Relaxed crystal structures

Fe2Co5Si (P4/mmm), relaxed in r2SCAN:
{"group": "P4/mmm", "cell": {"a": 3.964, "c": 5.641}, "sites": [["Si", "1a", 0, 0, 0], ["Fe", "1c", 0.5, 0.5, 0], ["Fe", "1b", 0, 0, 0.5], ["Co", "1d", 0.5, 0.5, 0.5], ["Co", "4i", 0, 0.5, 0.2479]]}
